Relaxed point defects in MgSiAl2In4P8 (P2)

Each is one defect in a periodic cell, named by the atoms that it adds and removes. Nearby atoms may have rearranged, and its site needn't be the most stable one. Unless it was free, the lattice is the bulk crystal's, which may come from another functional.

One P vacancy (Al8In16Mg4P31Si4, charge +3), relaxed in r2SCAN+rVV10:
63
Lattice="-11.4029 0 -0.0158 -5.6774 0 -11.3018 -5.7014 -11.3701 -0.0079" pbc="T T T"
P -15.592 -9.78 -10.122
P -21.212 -9.799 -10.017
P -18.689 -7.131 -9.978
P -12.962 -7.165 -9.95
P -15.595 -4.4 -9.803
P -12.674 -1.481 -9.846
P -9.974 -4.342 -9.738
In -17.125 -8.493 -8.478
In -11.351 -8.491 -8.464
Al -14.182 -5.755 -8.476
Al -8.514 -5.731 -8.499
Al -11.393 -2.877 -8.519
In -14.182 -0.01 -8.492
In -14.512 -11.03 -8.258
Al -16.736 -3.231 -8.2
P -12.784 -4.311 -7.247
P -7.114 -4.316 -7.217
P -9.986 -1.531 -7.201
P -4.416 -1.434 -7.157
P -15.475 -7.144 -7.018
P -9.761 -7.113 -7.008
P -18.611 -9.837 -6.909
P -12.872 -9.776 -6.856
Si -8.536 -8.495 -5.661
In -11.38 -5.669 -5.664
In -14.233 -2.862 -5.684
Mg -11.341 -0.013 -5.702
Si -14.244 -8.468 -5.618
In -17.089 -5.724 -5.647
In -8.504 -2.837 -5.603
Mg -5.724 -0.023 -5.602
P -15.56 -9.838 -4.412
P -9.867 -9.828 -4.438
P -12.971 -7.124 -4.309
P -7.31 -7.139 -4.298
P -12.674 -1.49 -4.245
P -9.973 -4.307 -4.097
P -4.285 -4.306 -4.103
P -7.04 -1.456 -4.115
Al -14.266 -5.74 -2.885
Al -11.41 -2.881 -2.871
In -2.821 -0.013 -2.915
In -11.402 -8.553 -2.846
In -5.71 -8.535 -2.85
Al -8.546 -5.701 -2.842
Al -5.719 -2.89 -2.848
In -8.616 -0.017 -2.762
P -12.785 -4.366 -1.627
P -7.104 -4.325 -1.577
P -4.411 -1.424 -1.537
P -15.506 -7.148 -1.392
P -9.795 -7.141 -1.393
P -10.175 -1.547 -1.4
P -12.95 -9.826 -1.261
P -7.286 -9.835 -1.275
In -3.155 -3.155 -0.331
Mg -16.962 -11.149 -0.168
Mg -11.429 -11.366 -0.026
Si -14.253 -8.483 -0.03
Si -8.546 -8.458 -0.024
In -11.405 -5.736 -0.029
In -5.725 -5.731 -0.025
In -8.503 -2.854 -0.02

One P vacancy (Al8In16Mg4P31Si4, charge -3), loosely relaxed in r2SCAN+rVV10:
63
Lattice="-11.4029 0 -0.0158 -5.6774 0 -11.3018 -5.7014 -11.3701 -0.0079" pbc="T T T"
Mg -17.091 -11.281 -11.272
Si -14.29 -8.46 -11.279
In -14.223 -2.842 -11.306
Si -20.04 -8.244 -11.043
In -17.403 -5.757 -11.004
P -21.312 -9.911 -10.091
P -15.643 -9.693 -9.973
P -12.965 -7.14 -9.951
P -9.796 -4.522 -9.752
P -15.626 -4.303 -9.765
P -12.62 -1.523 -9.825
P -7.022 -1.516 -9.817
Al -8.026 -6.296 -9.105
In -14.29 -11.347 -8.521
In -11.38 -8.594 -8.472
In -17.401 -8.19 -8.536
Al -14.233 -5.712 -8.484
Al -11.271 -2.999 -8.546
Al -17.073 -2.926 -8.485
In -14.218 -0.025 -8.479
P -7.104 -4.475 -7.387
P -9.645 -7.186 -7.177
P -12.746 -4.342 -7.246
P -10.063 -1.542 -7.157
P -4.387 -1.495 -7.11
P -15.453 -7.155 -6.992
P -18.625 -9.882 -6.857
P -12.942 -9.847 -6.885
In -11.277 -5.77 -5.766
In -8.458 -2.942 -5.768
Si -8.573 -8.535 -5.676
In -17.093 -5.682 -5.71
In -14.206 -2.863 -5.69
Mg -11.343 -0.02 -5.677
Mg -11.383 -11.362 -5.633
Si -14.221 -8.468 -5.637
P -15.545 -9.825 -4.4
P -9.914 -9.788 -4.343
P -12.942 -7.114 -4.308
P -7.34 -7.134 -4.313
P -9.954 -4.333 -4.153
P -12.697 -1.465 -4.197
P -7.028 -1.476 -4.175
P -4.283 -4.302 -4.099
Al -11.385 -2.895 -2.887
In -5.742 -8.521 -2.847
Al -14.239 -5.688 -2.846
Al -8.592 -5.72 -2.805
Al -5.7 -2.858 -2.838
In -2.874 -0.015 -2.823
In -14.223 -11.305 -2.749
In -11.426 -8.479 -2.704
P -12.764 -4.316 -1.629
P -7.127 -4.3 -1.598
P -10.099 -1.487 -1.506
P -15.548 -7.141 -1.427
P -4.428 -1.465 -1.443
P -7.286 -9.812 -1.241
P -9.878 -7.034 -1.242
P -13.007 -9.677 -1.08
In -5.697 -5.667 -0.04
In -2.851 -2.917 -0.035
Mg -0.066 -0.043 -0.015

One P vacancy (Al8In16Mg4P31Si4, charge +1), relaxed in r2SCAN+rVV10:
63
Lattice="-11.4029 0 -0.0158 -5.6774 0 -11.3018 -5.7014 -11.3701 -0.0079" pbc="T T T"
In -8.504 -2.725 -11.246
Mg -5.905 -0.067 -11.116
P -21.306 -9.857 -10.073
P -15.507 -9.831 -10.088
P -18.695 -7.186 -9.956
P -12.954 -7.127 -9.978
P -15.643 -4.382 -9.803
P -12.675 -1.481 -9.847
P -9.925 -4.286 -9.744
In -8.34 -0.193 -8.789
In -19.921 -11.365 -8.53
In -17.057 -8.573 -8.494
In -11.385 -8.523 -8.466
Al -14.196 -5.738 -8.496
Al -8.527 -5.728 -8.502
Al -11.359 -2.868 -8.489
Al -16.849 -3.144 -8.274
P -12.793 -4.302 -7.251
P -9.964 -1.446 -7.254
P -7.124 -4.329 -7.2
P -4.424 -1.436 -7.145
P -12.942 -9.884 -6.992
P -15.478 -7.145 -7.034
P -9.781 -7.12 -7.016
P -18.629 -9.837 -6.925
Si -14.243 -8.531 -5.694
Si -8.543 -8.489 -5.668
In -11.396 -5.671 -5.662
In -14.231 -2.844 -5.681
Mg -11.323 -0.003 -5.745
Mg -11.46 -11.353 -5.629
In -17.078 -5.72 -5.649
In -8.544 -2.797 -5.637
P -15.565 -9.839 -4.421
P -9.868 -9.824 -4.433
P -12.998 -7.137 -4.327
P -7.305 -7.142 -4.296
P -12.66 -1.471 -4.244
P -9.984 -4.294 -4.095
P -4.284 -4.297 -4.098
P -7.038 -1.454 -4.099
In -8.521 -11.367 -2.887
In -11.417 -8.543 -2.85
In -17.096 -8.543 -2.847
Al -14.262 -5.691 -2.84
Al -8.55 -5.693 -2.846
Al -11.414 -2.874 -2.832
Al -5.689 -2.874 -2.812
In -8.643 -0.018 -2.748
P -7.119 -4.302 -1.578
P -12.831 -4.275 -1.545
P -4.371 -1.438 -1.492
P -15.509 -7.131 -1.384
P -9.803 -7.136 -1.397
P -10.232 -1.475 -1.363
P -12.966 -9.827 -1.261
P -7.235 -9.837 -1.255
Mg -11.404 -11.335 -0.029
Si -14.295 -8.511 -0.024
Si -8.551 -8.477 -0.032
In -11.444 -5.739 -0.041
In -5.682 -5.651 -0.02
In -8.545 -2.826 -0.026

One P vacancy (Al8In16Mg4P31Si4, charge -1), relaxed in r2SCAN+rVV10:
63
Lattice="-11.4029 0 -0.0158 -5.6774 0 -11.3018 -5.7014 -11.3701 -0.0079" pbc="T T T"
Si -19.944 -8.495 -11.315
In -11.371 -5.685 -11.3
Mg -5.973 -0.057 -10.963
In -8.05 -2.915 -10.904
P -21.301 -9.819 -10.091
P -15.572 -9.772 -10.068
P -18.705 -7.123 -9.969
P -12.987 -7.148 -9.97
P -15.666 -4.411 -9.8
P -12.707 -1.482 -9.843
P -9.951 -4.335 -9.735
In -13.815 -11.317 -8.863
Al -17.305 -3.03 -8.789
In -17.101 -8.52 -8.491
Al -14.213 -5.726 -8.495
Al -8.58 -5.742 -8.454
Al -11.311 -2.833 -8.504
In -14.299 -0.014 -8.521
In -11.418 -8.546 -8.447
P -4.629 -1.517 -7.357
P -9.849 -1.369 -7.359
P -12.789 -4.273 -7.267
P -7.138 -4.338 -7.225
P -9.804 -7.158 -6.974
P -15.49 -7.123 -7.003
P -18.646 -9.853 -6.931
P -12.976 -9.794 -6.87
In -14.353 -2.811 -5.805
Mg -11.28 -0.025 -5.798
In -5.699 -5.667 -5.652
In -11.405 -5.642 -5.655
In -8.495 -2.755 -5.685
Mg -5.758 -0.019 -5.682
Si -14.256 -8.472 -5.622
Si -8.547 -8.525 -5.635
P -9.854 -9.904 -4.412
P -15.581 -9.834 -4.394
P -13.001 -7.103 -4.287
P -7.295 -7.141 -4.302
P -12.699 -1.483 -4.318
P -4.291 -4.274 -4.098
P -9.951 -4.248 -4.127
P -6.98 -1.45 -4.039
In -11.418 -8.579 -2.876
Al -8.535 -5.671 -2.873
Al -11.436 -2.866 -2.864
In -5.72 -8.555 -2.805
Al -14.259 -5.671 -2.841
In -2.818 -0.084 -2.799
Al -5.598 -2.845 -2.7
In -8.647 -0.024 -2.719
P -12.784 -4.342 -1.608
P -7.106 -4.303 -1.567
P -9.774 -7.163 -1.457
P -15.499 -7.134 -1.393
P -4.154 -1.605 -1.262
P -10.293 -1.452 -1.338
P -7.233 -9.857 -1.229
P -12.932 -9.845 -1.237
In -11.382 -5.766 -0.096
Si -8.582 -8.491 -0.037
In -8.593 -2.856 -0.017
Mg -5.628 -0.035 -0.007

One P vacancy (Al8In16Mg4P31Si4, charge +2, atomic moments summing to 0.4 μB), relaxed in r2SCAN+rVV10:
63
Lattice="-11.4029 0 -0.0158 -5.6774 0 -11.3018 -5.7014 -11.3701 -0.0079" pbc="T T T"
Mg -11.476 -11.328 -11.218
P -15.551 -9.8 -10.107
P -21.267 -9.83 -10.049
P -18.693 -7.164 -9.965
P -12.962 -7.152 -9.962
P -15.62 -4.388 -9.801
P -12.675 -1.481 -9.846
P -9.96 -4.328 -9.731
In -14.203 -11.309 -8.557
In -19.903 -11.366 -8.517
In -17.08 -8.538 -8.484
In -11.363 -8.505 -8.459
Al -14.189 -5.746 -8.486
Al -8.513 -5.734 -8.496
Al -11.377 -2.871 -8.5
Al -16.798 -3.175 -8.241
P -12.788 -4.306 -7.248
P -7.118 -4.32 -7.206
P -9.971 -1.491 -7.228
P -4.417 -1.431 -7.147
P -15.476 -7.144 -7.026
P -9.768 -7.113 -7.006
P -18.618 -9.833 -6.919
P -12.902 -9.818 -6.913
Mg -17.019 -11.364 -5.745
Si -14.245 -8.497 -5.655
Si -8.534 -8.489 -5.663
In -11.388 -5.669 -5.659
In -14.227 -2.849 -5.683
Mg -11.442 -11.369 -5.614
In -17.08 -5.721 -5.648
In -8.525 -2.82 -5.62
P -15.562 -9.835 -4.414
P -9.863 -9.822 -4.434
P -12.985 -7.131 -4.317
P -7.302 -7.14 -4.293
P -12.653 -1.475 -4.253
P -9.977 -4.299 -4.094
P -4.283 -4.297 -4.101
P -7.049 -1.45 -4.105
In -8.505 -11.365 -2.913
Al -14.267 -5.719 -2.868
Al -11.405 -2.871 -2.851
In -17.097 -8.54 -2.849
In -11.409 -8.547 -2.847
Al -8.545 -5.694 -2.845
Al -5.711 -2.881 -2.838
In -8.64 -0.011 -2.746
P -12.795 -4.337 -1.602
P -7.111 -4.31 -1.577
P -4.4 -1.412 -1.536
P -15.506 -7.135 -1.385
P -9.799 -7.135 -1.398
P -10.215 -1.499 -1.369
P -12.959 -9.824 -1.26
P -7.255 -9.833 -1.263
In -3.053 -3.013 -0.207
Mg -11.418 -11.346 -0.023
Si -14.278 -8.499 -0.027
Si -8.553 -8.468 -0.033
In -11.422 -5.744 -0.028
In -5.711 -5.697 -0.022
In -8.529 -2.837 -0.025

One P vacancy (Al8In16Mg4P31Si4, charge -2, atomic moments summing to 0.5 μB), relaxed in r2SCAN+rVV10:
63
Lattice="-11.4029 0 -0.0158 -5.6774 0 -11.3018 -5.7014 -11.3701 -0.0079" pbc="T T T"
Mg -17.108 -11.287 -11.289
Si -14.262 -8.477 -11.296
In -14.226 -2.847 -11.31
Si -20.082 -8.238 -11.074
In -17.252 -5.843 -10.973
P -21.316 -9.9 -10.094
P -15.621 -9.715 -10.004
P -12.967 -7.141 -9.957
P -9.827 -4.498 -9.759
P -12.627 -1.526 -9.832
P -7.024 -1.506 -9.808
P -15.62 -4.297 -9.732
Al -8.211 -6.22 -8.963
In -17.269 -8.127 -8.624
In -14.295 -11.353 -8.505
In -11.401 -8.603 -8.481
Al -14.211 -5.709 -8.474
Al -11.285 -2.979 -8.533
Al -17.084 -2.912 -8.477
In -14.215 -0.018 -8.496
P -7.118 -4.462 -7.367
P -9.69 -7.184 -7.157
P -12.747 -4.328 -7.243
P -10.077 -1.533 -7.148
P -4.377 -1.487 -7.114
P -18.586 -9.789 -6.965
P -15.437 -7.129 -6.984
P -12.946 -9.851 -6.885
Mg -17.084 -11.369 -5.707
Si -8.548 -8.519 -5.697
In -17.087 -5.672 -5.698
In -11.306 -5.749 -5.748
In -14.208 -2.857 -5.684
In -8.488 -2.924 -5.74
Mg -11.382 -11.365 -5.639
Si -14.228 -8.48 -5.638
P -15.553 -9.838 -4.409
P -9.879 -9.8 -4.377
P -12.95 -7.124 -4.308
P -7.328 -7.133 -4.323
P -12.681 -1.487 -4.181
P -7.021 -1.478 -4.174
P -9.965 -4.343 -4.137
P -4.27 -4.299 -4.09
In -5.745 -8.539 -2.862
In -14.235 -11.32 -2.757
Al -14.242 -5.705 -2.834
Al -8.575 -5.721 -2.819
Al -11.391 -2.93 -2.839
Al -5.696 -2.862 -2.833
In -2.867 -0.029 -2.826
In -11.419 -8.505 -2.734
P -7.131 -4.3 -1.6
P -12.763 -4.389 -1.54
P -10.102 -1.498 -1.494
P -15.574 -7.14 -1.441
P -4.422 -1.47 -1.441
P -7.272 -9.829 -1.251
P -9.843 -7.074 -1.28
P -13.021 -9.671 -1.092
In -5.712 -5.671 -0.049
In -2.848 -2.904 -0.022
Mg -0.062 -0.047 -0.014

One Mg vacancy (Al8In16Mg3P32Si4, charge -2), loosely relaxed in r2SCAN+rVV10:
63
Lattice="-11.4029 0 -0.0158 -5.6774 0 -11.3018 -5.7014 -11.3701 -0.0079" pbc="T T T"
Si -19.959 -8.526 -11.28
In -8.437 -2.796 -11.276
Mg -11.374 -0.004 -11.308
P -21.377 -9.932 -10.261
P -15.523 -9.84 -10.06
P -18.679 -7.14 -9.96
P -12.982 -7.131 -9.967
P -6.791 -1.34 -10.02
P -12.715 -1.494 -9.851
P -9.946 -4.304 -9.754
P -15.678 -4.32 -9.748
In -20.035 -11.357 -8.597
In -11.355 -8.596 -8.565
In -8.43 -0.09 -8.555
In -17.081 -8.555 -8.502
Al -14.235 -5.709 -8.508
Al -8.532 -5.711 -8.485
Al -11.386 -2.873 -8.506
Al -5.728 -2.823 -8.545
P -12.8 -4.314 -7.241
P -7.1 -4.304 -7.241
P -10.066 -1.476 -7.169
P -4.406 -1.483 -7.13
P -18.661 -9.849 -6.954
P -9.786 -7.159 -7.029
P -15.481 -7.146 -7.029
P -12.911 -9.834 -6.918
Mg -17.088 -11.361 -5.697
Si -14.241 -8.513 -5.663
Si -8.535 -8.503 -5.656
In -17.093 -5.689 -5.681
In -11.392 -5.694 -5.675
In -14.242 -2.826 -5.677
In -8.54 -2.844 -5.667
Mg -11.386 -11.361 -5.63
P -9.81 -9.851 -4.37
P -15.564 -9.835 -4.406
P -7.27 -7.163 -4.295
P -12.993 -7.143 -4.312
P -12.679 -1.488 -4.195
P -7.024 -1.474 -4.151
P -9.973 -4.325 -4.1
P -4.279 -4.32 -4.093
Al -8.537 -5.723 -2.852
In -11.406 -8.563 -2.832
Al -14.248 -5.713 -2.841
Al -5.694 -2.878 -2.829
Al -11.352 -2.846 -2.801
In -8.445 -11.364 -2.726
In -5.73 -8.618 -2.739
In -8.658 -0.098 -2.749
P -12.801 -4.327 -1.6
P -7.13 -4.308 -1.583
P -4.375 -1.499 -1.474
P -9.787 -7.156 -1.384
P -15.491 -7.141 -1.376
P -12.958 -9.845 -1.263
P -10.302 -1.376 -1.32
P -7.087 -9.966 -1.039
In -8.634 -2.8 -0.066
Si -8.512 -8.534 -0.043
In -11.394 -5.697 -0.026
In -5.697 -5.672 -0.018

One Mg vacancy (Al8In16Mg3P32Si4, charge -1, atomic moments summing to 0.5 μB), loosely relaxed in r2SCAN+rVV10:
63
Lattice="-11.4029 0 -0.0158 -5.6774 0 -11.3018 -5.7014 -11.3701 -0.0079" pbc="T T T"
Si -19.959 -8.507 -11.271
In -14.259 -2.863 -11.275
P -21.363 -9.914 -10.24
P -15.523 -9.825 -10.094
P -6.736 -1.438 -10.118
P -12.974 -7.136 -9.971
P -18.68 -7.137 -9.945
P -9.945 -4.305 -9.758
P -12.707 -1.478 -9.821
P -15.663 -4.373 -9.728
In -8.362 -0.023 -8.651
In -20.036 -11.345 -8.565
In -11.345 -8.573 -8.555
Al -17.073 -2.856 -8.56
In -17.077 -8.559 -8.5
Al -14.206 -5.734 -8.484
Al -8.528 -5.699 -8.477
Al -11.364 -2.865 -8.503
P -12.785 -4.305 -7.234
P -7.1 -4.279 -7.243
P -9.98 -1.446 -7.244
P -4.423 -1.478 -7.11
P -15.477 -7.158 -7.023
P -9.782 -7.143 -7.022
P -18.652 -9.846 -6.944
P -12.893 -9.84 -6.929
Si -14.239 -8.527 -5.667
Si -8.538 -8.496 -5.656
In -17.092 -5.682 -5.695
In -11.39 -5.685 -5.659
In -14.245 -2.832 -5.675
In -8.541 -2.822 -5.665
Mg -11.351 -0.005 -5.732
Mg -5.723 -0.007 -5.585
P -15.585 -9.835 -4.404
P -9.824 -9.846 -4.384
P -12.997 -7.151 -4.323
P -7.286 -7.136 -4.304
P -12.671 -1.473 -4.214
P -9.98 -4.287 -4.086
P -4.296 -4.311 -4.095
P -7.102 -1.451 -4.079
Al -14.278 -5.738 -2.862
Al -8.548 -5.703 -2.851
In -8.451 -11.342 -2.755
In -11.409 -8.56 -2.84
In -5.749 -8.586 -2.763
Al -11.442 -2.878 -2.799
Al -5.712 -2.866 -2.821
In -8.712 -0.018 -2.671
P -12.825 -4.382 -1.606
P -7.134 -4.303 -1.571
P -4.369 -1.488 -1.494
P -9.788 -7.15 -1.397
P -15.503 -7.148 -1.378
P -12.951 -9.828 -1.236
P -10.313 -1.493 -1.244
P -7.095 -9.945 -1.071
Si -8.508 -8.517 -0.061
In -11.395 -5.719 -0.023
In -5.695 -5.678 -0.018
In -2.797 -2.85 -0.03
Mg -5.695 -0.017 -0.011

One Al vacancy (Al7In16Mg4P32Si4, charge -3), relaxed in r2SCAN+rVV10:
63
Lattice="-11.4029 0 -0.0158 -5.6774 0 -11.3018 -5.7014 -11.3701 -0.0079" pbc="T T T"
Si -19.854 -8.488 -11.316
Si -14.225 -8.489 -11.299
In -17.162 -5.772 -11.251
In -14.236 -2.882 -11.301
Mg -5.677 -0.005 -11.277
In -11.325 -5.597 -11.244
In -8.604 -2.947 -11.187
P -21.241 -9.816 -10.096
P -15.545 -9.819 -10.049
P -12.957 -7.139 -9.957
P -18.833 -7.086 -9.917
P -12.701 -1.477 -9.837
P -6.974 -1.509 -9.816
P -15.694 -4.34 -9.74
P -9.89 -4.438 -9.601
In -17.188 -8.466 -8.559
Al -11.343 -2.93 -8.573
In -19.937 -11.357 -8.496
Al -14.232 -5.72 -8.493
In -8.539 -0.04 -8.476
In -11.286 -8.459 -8.427
Al -5.719 -2.921 -8.389
P -7.175 -4.397 -7.34
P -12.783 -4.326 -7.239
P -9.634 -7.056 -7.097
P -10.106 -1.509 -7.136
P -4.366 -1.471 -7.123
P -15.516 -7.137 -7.03
P -18.633 -9.813 -6.899
P -12.92 -9.819 -6.928
In -8.462 -2.923 -5.759
Mg -17.097 -11.367 -5.687
Mg -11.391 -11.362 -5.655
Si -14.245 -8.484 -5.683
Si -8.615 -8.465 -5.682
In -11.311 -5.763 -5.743
In -5.742 -5.588 -5.725
In -14.235 -2.875 -5.677
P -9.847 -9.854 -4.378
P -15.566 -9.819 -4.427
P -12.995 -7.122 -4.324
P -7.296 -7.128 -4.332
P -12.69 -1.496 -4.186
P -6.999 -1.507 -4.196
P -9.981 -4.324 -4.127
P -4.268 -4.339 -4.072
Al -8.55 -5.713 -2.864
In -8.557 -0.05 -2.859
In -11.399 -8.536 -2.843
In -5.703 -8.491 -2.834
Al -14.236 -5.716 -2.821
Al -11.399 -2.918 -2.839
Al -5.689 -2.887 -2.827
In -2.852 -0.048 -2.796
P -12.814 -4.321 -1.553
P -7.116 -4.334 -1.589
P -10.111 -1.505 -1.482
P -15.496 -7.141 -1.358
P -9.793 -7.13 -1.364
P -4.383 -1.52 -1.445
P -12.936 -9.874 -1.306
P -7.224 -9.829 -1.249
Mg -5.691 0 -0.007

One Al vacancy (Al7In16Mg4P32Si4, charge -2, atomic moments summing to 0.5 μB), relaxed in r2SCAN+rVV10:
63
Lattice="-11.4029 0 -0.0158 -5.6774 0 -11.3018 -5.7014 -11.3701 -0.0079" pbc="T T T"
Mg -22.763 -11.354 -11.316
Si -19.842 -8.485 -11.307
Si -14.212 -8.49 -11.304
In -17.165 -5.791 -11.292
In -14.228 -2.881 -11.312
In -11.277 -5.615 -11.206
In -8.611 -2.924 -11.226
P -21.231 -9.807 -10.091
P -15.529 -9.835 -10.066
P -12.947 -7.134 -9.953
P -18.797 -7.092 -9.91
P -6.99 -1.48 -9.861
P -15.697 -4.364 -9.775
P -12.705 -1.482 -9.837
P -9.842 -4.384 -9.57
In -17.178 -8.512 -8.576
Al -11.349 -2.914 -8.557
In -19.946 -11.369 -8.499
Al -14.229 -5.719 -8.497
Al -17.089 -2.879 -8.535
In -8.521 -0.02 -8.474
In -11.267 -8.442 -8.428
P -12.777 -4.334 -7.24
P -7.121 -4.238 -7.213
P -15.516 -7.16 -7.054
P -9.614 -7.036 -7.075
P -10.13 -1.461 -7.146
P -4.387 -1.503 -7.128
P -18.649 -9.822 -6.902
P -12.904 -9.802 -6.931
Mg -17.118 -11.35 -5.667
Si -14.245 -8.49 -5.681
Si -8.626 -8.481 -5.677
In -11.321 -5.773 -5.728
In -5.741 -5.699 -5.705
In -14.233 -2.888 -5.686
In -8.609 -2.85 -5.671
Mg -5.701 -0.001 -5.662
P -9.862 -9.87 -4.386
P -15.564 -9.821 -4.421
P -7.308 -7.158 -4.314
P -13 -7.133 -4.323
P -12.702 -1.506 -4.191
P -7.008 -1.516 -4.201
P -4.291 -4.352 -4.104
P -10.005 -4.343 -4.088
In -11.398 -8.546 -2.845
In -5.691 -8.5 -2.819
Al -14.249 -5.725 -2.836
Al -8.531 -5.715 -2.842
Al -11.419 -2.913 -2.825
Al -5.702 -2.906 -2.837
In -8.557 -0.044 -2.849
In -2.853 -0.047 -2.805
P -12.838 -4.324 -1.562
P -7.087 -4.349 -1.558
P -10.108 -1.507 -1.484
P -4.398 -1.521 -1.476
P -9.782 -7.142 -1.374
P -12.929 -9.875 -1.298
P -7.224 -9.833 -1.257
P -15.485 -7.144 -1.349
Mg -5.689 -0.011 -0.011

One Si vacancy (Al8In16Mg4P32Si3, charge -4), relaxed in r2SCAN+rVV10:
63
Lattice="-11.4029 0 -0.0158 -5.6774 0 -11.3018 -5.7014 -11.3701 -0.0079" pbc="T T T"
Mg -11.307 -11.301 -11.206
In -17.149 -5.752 -11.21
P -15.576 -9.809 -10.072
P -21.165 -9.728 -10.141
P -18.763 -7.186 -9.989
P -12.961 -7.142 -9.966
P -15.641 -4.297 -9.763
P -7 -1.505 -9.844
P -12.675 -1.439 -9.83
P -9.977 -4.369 -9.733
In -20.06 -11.309 -8.583
In -11.339 -8.677 -8.56
In -14.246 -11.364 -8.507
In -17.164 -8.417 -8.547
Al -14.221 -5.719 -8.513
Al -8.432 -5.747 -8.517
Al -17.074 -2.876 -8.492
Al -11.382 -2.884 -8.528
P -12.778 -4.329 -7.243
P -7.099 -4.289 -7.205
P -9.785 -7.148 -7.052
P -10.099 -1.487 -7.143
P -4.369 -1.495 -7.117
P -15.464 -7.144 -7.019
P -18.618 -9.833 -6.947
P -12.949 -9.816 -6.892
Mg -11.384 -11.357 -5.668
Mg -17.097 -11.341 -5.673
Si -8.525 -8.489 -5.704
In -11.401 -5.755 -5.665
In -17.093 -5.698 -5.673
In -14.234 -2.859 -5.678
In -8.555 -2.861 -5.658
Si -14.253 -8.495 -5.623
P -15.571 -9.834 -4.399
P -9.825 -9.811 -4.439
P -12.994 -7.158 -4.271
P -7.309 -7.147 -4.306
P -12.691 -1.488 -4.185
P -6.996 -1.513 -4.214
P -10.002 -4.342 -4.09
P -4.263 -4.316 -4.107
In -14.133 -11.343 -2.791
In -11.444 -8.691 -2.773
In -5.621 -8.426 -2.772
Al -14.347 -5.778 -2.793
Al -8.558 -5.729 -2.819
Al -11.405 -2.894 -2.811
Al -5.697 -2.896 -2.849
In -2.845 0 -2.811
P -12.805 -4.372 -1.598
P -7.14 -4.297 -1.572
P -4.379 -1.524 -1.472
P -10.115 -1.449 -1.505
P -9.828 -7.149 -1.362
P -7.21 -9.822 -1.251
P -15.42 -7.221 -1.318
P -13.01 -9.786 -1.237
Mg -11.455 -11.313 -0.125
In -5.637 -5.755 -0.118
Si -8.552 -8.489 -0.013
In -2.845 -2.923 -0.008
In -8.55 -2.792 -0.019

One Si vacancy (Al8In16Mg4P32Si3, charge -3, atomic moments summing to 0.5 μB), loosely relaxed in r2SCAN+rVV10:
63
Lattice="-11.4029 0 -0.0158 -5.6774 0 -11.3018 -5.7014 -11.3701 -0.0079" pbc="T T T"
Si -14.223 -8.487 -11.312
In -17.172 -5.786 -11.251
Mg -11.271 -11.252 -11.206
P -15.558 -9.817 -10.065
P -21.099 -9.64 -10.109
P -12.959 -7.136 -9.968
P -18.758 -7.243 -9.949
P -6.972 -1.475 -9.854
P -9.976 -4.361 -9.751
P -15.674 -4.331 -9.775
P -12.702 -1.452 -9.827
In -20.049 -11.307 -8.558
In -11.363 -8.662 -8.536
In -17.128 -8.473 -8.507
Al -8.497 -5.77 -8.516
Al -14.229 -5.72 -8.519
Al -17.083 -2.885 -8.509
Al -11.389 -2.887 -8.531
In -8.536 -0.009 -8.492
P -12.793 -4.322 -7.251
P -7.109 -4.316 -7.236
P -10.097 -1.497 -7.149
P -4.381 -1.5 -7.13
P -9.809 -7.153 -7.03
P -15.469 -7.14 -7.017
P -18.617 -9.849 -6.923
P -12.949 -9.827 -6.887
Mg -17.088 -11.362 -5.665
Mg -11.382 -11.365 -5.666
Si -8.526 -8.491 -5.694
In -11.416 -5.73 -5.661
In -5.695 -5.69 -5.661
In -8.556 -2.87 -5.665
In -14.237 -2.85 -5.681
Si -14.251 -8.494 -5.631
P -15.58 -9.822 -4.407
P -9.816 -9.827 -4.436
P -13.001 -7.149 -4.279
P -7.312 -7.138 -4.312
P -12.691 -1.493 -4.178
P -7.004 -1.505 -4.21
P -10.004 -4.332 -4.086
P -4.273 -4.305 -4.116
In -14.173 -11.332 -2.812
In -11.418 -8.657 -2.814
In -5.634 -8.415 -2.786
Al -14.351 -5.765 -2.808
Al -8.558 -5.72 -2.823
Al -11.404 -2.885 -2.8
Al -5.703 -2.891 -2.846
In -2.83 -0.004 -2.799
P -12.817 -4.365 -1.595
P -7.134 -4.304 -1.572
P -4.386 -1.512 -1.473
P -10.11 -1.435 -1.486
P -9.819 -7.152 -1.368
P -12.952 -9.8 -1.267
P -15.413 -7.227 -1.341
P -7.198 -9.813 -1.245
Mg -11.438 -11.33 -0.076
In -5.631 -5.762 -0.125
In -2.836 -2.895 -0.006
In -8.56 -2.818 -0.02
